Relaxed structures from a DFT study of Mn on Al's site in Al3Sc (Pm-3m)

They can include metastable forms and reference structures, such as a clean host or a free molecule. Learned potentials proposed many of the starting structures, and made any amorphous part.

A periodic cell (Al80MnSc27, net moment 2.4 μB), relaxed in PBEsol:
108
Lattice="12.2129 0 0 0 12.2129 0 0 0 12.2129" pbc="T T T"
Sc 4.068 0.004 0.004
Sc 8.145 0.004 0.004
Al 6.106 2.035 0.003
Sc 4.068 4.067 0.004
Sc 8.145 4.067 0.004
Al 2.036 6.1 0.009
Al 6.106 6.106 0.003
Al 10.177 6.1 0.009
Sc 0 8.142 0.003
Sc 4.067 8.142 0.003
Sc 8.146 8.142 0.003
Al 2.036 10.183 0.009
Al 6.106 10.178 0.003
Al 10.177 10.183 0.009
Al 1.963 2.035 0.081
Al 10.25 2.035 0.081
Al 6.106 0.003 2.035
Al 1.963 0.081 2.035
Al 10.25 0.081 2.035
Mn 0 2.035 2.035
Al 4.072 2.035 2.035
Al 8.141 2.035 2.035
Al 1.963 3.99 2.035
Al 10.25 3.99 2.035
Al 6.106 4.068 2.035
Al 0 6.101 2.035
Al 4.06 6.096 2.035
Al 8.153 6.096 2.035
Al 2.035 8.142 2.035
Al 6.106 8.142 2.035
Al 10.178 8.142 2.035
Al 0 10.182 2.035
Al 4.06 10.188 2.035
Al 8.153 10.188 2.035
Al 1.963 2.035 3.99
Al 10.25 2.035 3.99
Sc 4.068 0.004 4.067
Sc 8.145 0.004 4.067
Al 6.106 2.035 4.068
Sc 0 4.099 4.099
Sc 4.068 4.067 4.067
Sc 8.145 4.067 4.067
Al 2.036 6.1 4.062
Al 6.106 6.106 4.068
Al 10.177 6.1 4.062
Sc 0 8.142 4.068
Sc 4.067 8.142 4.068
Sc 8.146 8.142 4.068
Al 2.036 10.183 4.062
Al 6.106 10.178 4.068
Al 10.177 10.183 4.062
Sc 0 12.185 4.099
Al 2.036 0.009 6.1
Al 6.106 0.003 6.106
Al 10.177 0.009 6.1
Al 0 2.035 6.101
Al 4.06 2.035 6.096
Al 8.153 2.035 6.096
Al 2.036 4.062 6.1
Al 6.106 4.068 6.106
Al 10.177 4.062 6.1
Al 0 6.109 6.109
Al 4.072 6.105 6.105
Al 8.141 6.105 6.105
Al 2.036 8.142 6.106
Al 6.106 8.142 6.104
Al 10.177 8.142 6.106
Al 0 10.174 6.109
Al 4.072 10.179 6.105
Al 8.141 10.179 6.105
Sc 0 0.003 8.142
Sc 4.067 0.003 8.142
Sc 8.146 0.003 8.142
Al 2.035 2.035 8.142
Al 6.106 2.035 8.142
Al 10.178 2.035 8.142
Sc 0 4.068 8.142
Sc 4.067 4.068 8.142
Sc 8.146 4.068 8.142
Al 2.036 6.106 8.142
Al 6.106 6.104 8.142
Al 10.177 6.106 8.142
Sc 0 8.142 8.142
Sc 4.075 8.142 8.142
Sc 8.138 8.142 8.142
Al 2.036 10.178 8.142
Al 6.106 10.18 8.142
Al 10.177 10.178 8.142
Al 2.036 0.009 10.183
Al 6.106 0.003 10.178
Al 10.177 0.009 10.183
Al 0 2.035 10.182
Al 4.06 2.035 10.188
Al 8.153 2.035 10.188
Al 2.036 4.062 10.183
Al 6.106 4.068 10.178
Al 10.177 4.062 10.183
Al 0 6.109 10.174
Al 4.072 6.105 10.179
Al 8.141 6.105 10.179
Al 2.036 8.142 10.178
Al 6.106 8.142 10.18
Al 10.177 8.142 10.178
Al 0 10.174 10.174
Al 4.072 10.179 10.179
Al 8.141 10.179 10.179
Sc 0 4.099 12.185
Sc 0 12.185 12.185

A periodic cell (Al80MnSc27, net moment 3.7 μB), relaxed in r2SCAN:
108
Lattice="12.2589 0 0 0 12.2589 0 0 0 12.2589" pbc="T T T"
Sc 4.084 0.002 0.002
Sc 8.175 0.002 0.002
Al 2.001 2.043 0.039
Al 6.129 2.043 0
Al 10.258 2.043 0.039
Sc 4.084 4.084 0.002
Sc 8.175 4.084 0.002
Al 2.046 6.129 0.003
Al 6.129 6.129 0.002
Al 10.213 6.129 0.003
Sc 0 8.173 0.002
Sc 4.086 8.173 0.002
Sc 8.173 8.173 0.002
Al 2.046 10.216 0.003
Al 6.129 10.217 0.002
Al 10.213 10.216 0.003
Al 2.001 0.039 2.043
Al 6.129 0 2.043
Al 10.258 0.039 2.043
Mn 0 2.043 2.043
Al 4.087 2.043 2.043
Al 8.172 2.043 2.043
Al 2.001 4.047 2.043
Al 10.258 4.047 2.043
Al 6.129 4.086 2.043
Al 0 6.125 2.043
Al 4.079 6.124 2.043
Al 8.179 6.124 2.043
Al 2.045 8.173 2.043
Al 6.129 8.173 2.043
Al 10.214 8.173 2.043
Al 0 10.22 2.043
Al 4.079 10.221 2.043
Al 8.179 10.221 2.043
Al 2.001 2.043 4.047
Al 10.258 2.043 4.047
Sc 4.084 0.002 4.084
Sc 8.175 0.002 4.084
Al 6.129 2.043 4.086
Sc 0 4.119 4.119
Sc 4.084 4.084 4.084
Sc 8.175 4.084 4.084
Al 2.046 6.129 4.083
Al 6.129 6.129 4.084
Al 10.213 6.129 4.083
Sc 0 8.173 4.084
Sc 4.086 8.173 4.085
Sc 8.173 8.173 4.085
Al 2.046 10.216 4.083
Al 6.129 10.217 4.084
Al 10.213 10.216 4.083
Sc 0 12.226 4.119
Al 2.046 0.003 6.129
Al 6.129 0.002 6.129
Al 10.213 0.003 6.129
Al 0 2.043 6.125
Al 4.079 2.043 6.124
Al 8.179 2.043 6.124
Al 2.046 4.083 6.129
Al 6.129 4.084 6.129
Al 10.213 4.083 6.129
Al 0 6.136 6.136
Al 4.088 6.129 6.129
Al 8.171 6.129 6.129
Al 2.045 8.173 6.13
Al 6.129 8.173 6.128
Al 10.214 8.173 6.13
Al 0 10.209 6.136
Al 4.088 10.216 6.129
Al 8.171 10.216 6.129
Sc 0 0.002 8.173
Sc 4.086 0.002 8.173
Sc 8.173 0.002 8.173
Al 2.045 2.043 8.173
Al 6.129 2.043 8.173
Al 10.214 2.043 8.173
Sc 0 4.084 8.173
Sc 4.086 4.085 8.173
Sc 8.173 4.085 8.173
Al 2.045 6.13 8.173
Al 6.129 6.128 8.173
Al 10.214 6.13 8.173
Sc 0 8.173 8.173
Sc 4.091 8.173 8.173
Sc 8.168 8.173 8.173
Al 2.045 10.215 8.173
Al 6.129 10.217 8.173
Al 10.214 10.215 8.173
Al 2.046 0.003 10.216
Al 6.129 0.002 10.217
Al 10.213 0.003 10.216
Al 0 2.043 10.22
Al 4.079 2.043 10.221
Al 8.179 2.043 10.221
Al 2.046 4.083 10.216
Al 6.129 4.084 10.217
Al 10.213 4.083 10.216
Al 0 6.136 10.209
Al 4.088 6.129 10.216
Al 8.171 6.129 10.216
Al 2.045 8.173 10.215
Al 6.129 8.173 10.217
Al 10.214 8.173 10.215
Al 0 10.209 10.209
Al 4.088 10.216 10.216
Al 8.171 10.216 10.216
Sc 0 4.119 12.226
Sc 0 12.226 12.226

A periodic cell (Al80MnSc27, net moment 2.9 μB), relaxed in RPBE:
108
Lattice="12.4127 0 0 0 12.4127 0 0 0 12.4127" pbc="T T T"
Sc 4.136 0.003 0.003
Sc 8.277 0.003 0.003
Al 6.206 2.069 0.002
Sc 4.136 4.135 0.003
Sc 8.277 4.135 0.003
Al 2.071 6.203 0.007
Al 6.206 6.206 0.002
Al 10.342 6.203 0.007
Sc 0 8.275 0.003
Sc 4.135 8.275 0.002
Sc 8.278 8.275 0.002
Al 2.071 10.348 0.007
Al 6.206 10.344 0.002
Al 10.342 10.348 0.007
Al 2.009 2.069 0.064
Al 10.404 2.069 0.064
Al 6.206 0.002 2.069
Al 2.009 0.064 2.069
Al 10.404 0.064 2.069
Mn 0 2.069 2.069
Al 4.14 2.069 2.069
Al 8.272 2.069 2.069
Al 2.009 4.073 2.069
Al 6.206 4.136 2.069
Al 10.404 4.073 2.069
Al 0 6.201 2.069
Al 4.128 6.198 2.069
Al 8.285 6.198 2.069
Al 2.069 8.275 2.069
Al 6.206 8.275 2.069
Al 10.344 8.275 2.069
Al 0 10.35 2.069
Al 4.128 10.352 2.069
Al 8.285 10.352 2.069
Sc 4.136 0.003 4.135
Sc 8.277 0.003 4.135
Al 2.009 2.069 4.073
Al 6.206 2.069 4.136
Al 10.404 2.069 4.073
Sc 4.136 4.135 4.135
Sc 8.277 4.135 4.135
Al 2.071 6.203 4.131
Al 6.206 6.206 4.136
Al 10.342 6.203 4.131
Sc 0 8.275 4.134
Sc 4.135 8.275 4.135
Sc 8.278 8.275 4.135
Al 2.071 10.348 4.131
Al 6.206 10.344 4.136
Al 10.342 10.348 4.131
Sc 0 4.17 4.17
Sc 0 12.38 4.17
Al 2.071 0.007 6.203
Al 6.206 0.002 6.206
Al 10.342 0.007 6.203
Al 0 2.069 6.201
Al 4.128 2.069 6.198
Al 8.285 2.069 6.198
Al 2.071 4.131 6.203
Al 6.206 4.136 6.206
Al 10.342 4.131 6.203
Al 0 6.211 6.211
Al 4.139 6.205 6.205
Al 8.274 6.205 6.205
Al 2.07 8.275 6.207
Al 6.206 8.275 6.204
Al 10.343 8.275 6.207
Al 0 10.339 6.211
Al 4.139 10.345 6.205
Al 8.274 10.345 6.205
Sc 0 0.003 8.275
Sc 4.135 0.002 8.275
Sc 8.278 0.002 8.275
Al 2.069 2.069 8.275
Al 6.206 2.069 8.275
Al 10.344 2.069 8.275
Sc 0 4.134 8.275
Sc 4.135 4.135 8.275
Sc 8.278 4.135 8.275
Al 2.07 6.207 8.275
Al 6.206 6.204 8.275
Al 10.343 6.207 8.275
Sc 0 8.275 8.275
Sc 4.143 8.275 8.275
Sc 8.27 8.275 8.275
Al 2.07 10.344 8.275
Al 6.206 10.346 8.275
Al 10.343 10.344 8.275
Al 2.071 0.007 10.348
Al 6.206 0.002 10.344
Al 10.342 0.007 10.348
Al 0 2.069 10.35
Al 2.071 4.131 10.348
Al 6.206 4.136 10.344
Al 10.342 4.131 10.348
Al 0 6.211 10.339
Al 4.139 6.205 10.345
Al 8.274 6.205 10.345
Al 2.07 8.275 10.344
Al 6.206 8.275 10.346
Al 10.343 8.275 10.344
Al 0 10.339 10.339
Al 4.139 10.345 10.345
Al 8.274 10.345 10.345
Al 4.128 2.069 10.352
Al 8.285 2.069 10.352
Sc 0 4.17 12.38
Sc 0 12.38 12.38
